Relaxed crystal structures

Sr7W4O19 (C2/m), relaxed in HSE06:
{"group": "C2/m", "cell": {"a": 13.751, "b": 5.601, "c": 10.431, "beta": 98.07}, "sites": [["Sr", "2a", 0, 0, 0], ["Sr", "4i", 0.0838, 0, 0.6613], ["Sr", "4i", 0.2939, 0, 0.9138], ["Sr", "4i", 0.3606, 0, 0.5476], ["W", "4i", 0.1742, 0, 0.2826], ["W", "4i", 0.4646, 0, 0.1811], ["O", "2b", 0, 0.5, 0], ["O", "4i", 0.0995, 0, 0.4261], ["O", "4i", 0.1948, 0, 0.1127], ["O", "4i", 0.4542, 0, 0.3554], ["O", "8j", 0.0718, 0.2609, 0.2143], ["O", "8j", 0.1204, 0.2561, 0.8697], ["O", "8j", 0.2438, 0.2597, 0.6536]]}

Ca7Mo4O19 (C2/m), relaxed in HSE06:
{"group": "C2/m", "cell": {"a": 13.334, "b": 5.472, "c": 10.012, "beta": 96.71}, "sites": [["Ca", "2a", 0, 0, 0], ["Ca", "4i", 0.0883, 0, 0.6546], ["Ca", "4i", 0.3088, 0, 0.924], ["Ca", "4i", 0.3599, 0, 0.552], ["Mo", "4i", 0.181, 0, 0.2854], ["Mo", "4i", 0.4666, 0, 0.1883], ["O", "2b", 0, 0.5, 0], ["O", "4i", 0.0933, 0, 0.4239], ["O", "4i", 0.2063, 0, 0.111], ["O", "4i", 0.4579, 0, 0.3674], ["O", "8j", 0.0812, 0.2675, 0.21], ["O", "8j", 0.1151, 0.2466, 0.863], ["O", "8j", 0.2376, 0.2583, 0.642]]}

Sr7Mo4O19 (C2/m), relaxed in HSE06:
{"group": "C2/m", "cell": {"a": 13.709, "b": 5.593, "c": 10.388, "beta": 97.98}, "sites": [["Sr", "2a", 0, 0, 0], ["Sr", "4i", 0.0806, 0, 0.6635], ["Sr", "4i", 0.3002, 0, 0.9123], ["Sr", "4i", 0.3629, 0, 0.552], ["Mo", "4i", 0.1765, 0, 0.2846], ["Mo", "4i", 0.4629, 0, 0.1819], ["O", "2b", 0, 0.5, 0], ["O", "4i", 0.101, 0, 0.4273], ["O", "4i", 0.1928, 0, 0.115], ["O", "4i", 0.4517, 0, 0.3556], ["O", "8j", 0.07, 0.2622, 0.2163], ["O", "8j", 0.1212, 0.2581, 0.8706], ["O", "8j", 0.2437, 0.2592, 0.6544]]}

Sr7Mo4O19 (C2/m), relaxed in HSEsol:
{"group": "C2/m", "cell": {"a": 13.529, "b": 5.532, "c": 10.291, "beta": 98.08}, "sites": [["Sr", "2a", 0, 0, 0], ["Sr", "4i", 0.0803, 0, 0.6631], ["Sr", "4i", 0.2973, 0, 0.9112], ["Sr", "4i", 0.3622, 0, 0.5514], ["Mo", "4i", 0.1769, 0, 0.284], ["Mo", "4i", 0.4621, 0, 0.1814], ["O", "2b", 0, 0.5, 0], ["O", "4i", 0.1018, 0, 0.4283], ["O", "4i", 0.1934, 0, 0.1133], ["O", "4i", 0.4516, 0, 0.3562], ["O", "8j", 0.0701, 0.2609, 0.2163], ["O", "8j", 0.1228, 0.2562, 0.8714], ["O", "8j", 0.2421, 0.2575, 0.6544]]}

Ca7W4O19 (C2/m), relaxed in HSE06:
{"group": "C2/m", "cell": {"a": 13.315, "b": 5.48, "c": 10.07, "beta": 97}, "sites": [["Ca", "2a", 0, 0, 0], ["Ca", "4i", 0.0897, 0, 0.653], ["Ca", "4i", 0.2946, 0, 0.9176], ["Ca", "4i", 0.3584, 0, 0.5457], ["W", "4i", 0.1779, 0, 0.2833], ["W", "4i", 0.4663, 0, 0.1854], ["O", "2b", 0, 0.5, 0], ["O", "4i", 0.092, 0, 0.4236], ["O", "4i", 0.2065, 0, 0.1087], ["O", "4i", 0.4595, 0, 0.3658], ["O", "8j", 0.0811, 0.2655, 0.2081], ["O", "8j", 0.1172, 0.2442, 0.8629], ["O", "8j", 0.2383, 0.2576, 0.6424]]}

Ba7W4O19 (C2/m), relaxed in HSE06:
{"group": "C2/m", "cell": {"a": 14.367, "b": 5.779, "c": 10.87, "beta": 98.71}, "sites": [["Ba", "2a", 0, 0, 0], ["Ba", "4i", 0.0814, 0, 0.6663], ["Ba", "4i", 0.2969, 0, 0.9124], ["Ba", "4i", 0.3602, 0, 0.5472], ["W", "4i", 0.1721, 0, 0.2802], ["W", "4i", 0.4683, 0, 0.179], ["O", "2b", 0, 0.5, 0], ["O", "4i", 0.1047, 0, 0.4204], ["O", "4i", 0.189, 0, 0.1166], ["O", "4i", 0.4552, 0, 0.3454], ["O", "8j", 0.0701, 0.2625, 0.2154], ["O", "8j", 0.1153, 0.2668, 0.8705], ["O", "8j", 0.2488, 0.2664, 0.6622]]}

Ba7Mo4O19 (C2/m), relaxed in HSE06:
{"group": "C2/m", "cell": {"a": 14.343, "b": 5.789, "c": 10.83, "beta": 98.6}, "sites": [["Ba", "2a", 0, 0, 0], ["Ba", "4i", 0.0785, 0, 0.6686], ["Ba", "4i", 0.3028, 0, 0.9112], ["Ba", "4i", 0.3626, 0, 0.5514], ["Mo", "4i", 0.1751, 0, 0.2827], ["Mo", "4i", 0.4669, 0, 0.1803], ["O", "2b", 0, 0.5, 0], ["O", "4i", 0.1061, 0, 0.4206], ["O", "4i", 0.1871, 0, 0.1195], ["O", "4i", 0.4528, 0, 0.346], ["O", "8j", 0.0687, 0.2656, 0.2171], ["O", "8j", 0.1156, 0.2687, 0.871], ["O", "8j", 0.2482, 0.2663, 0.6623]]}
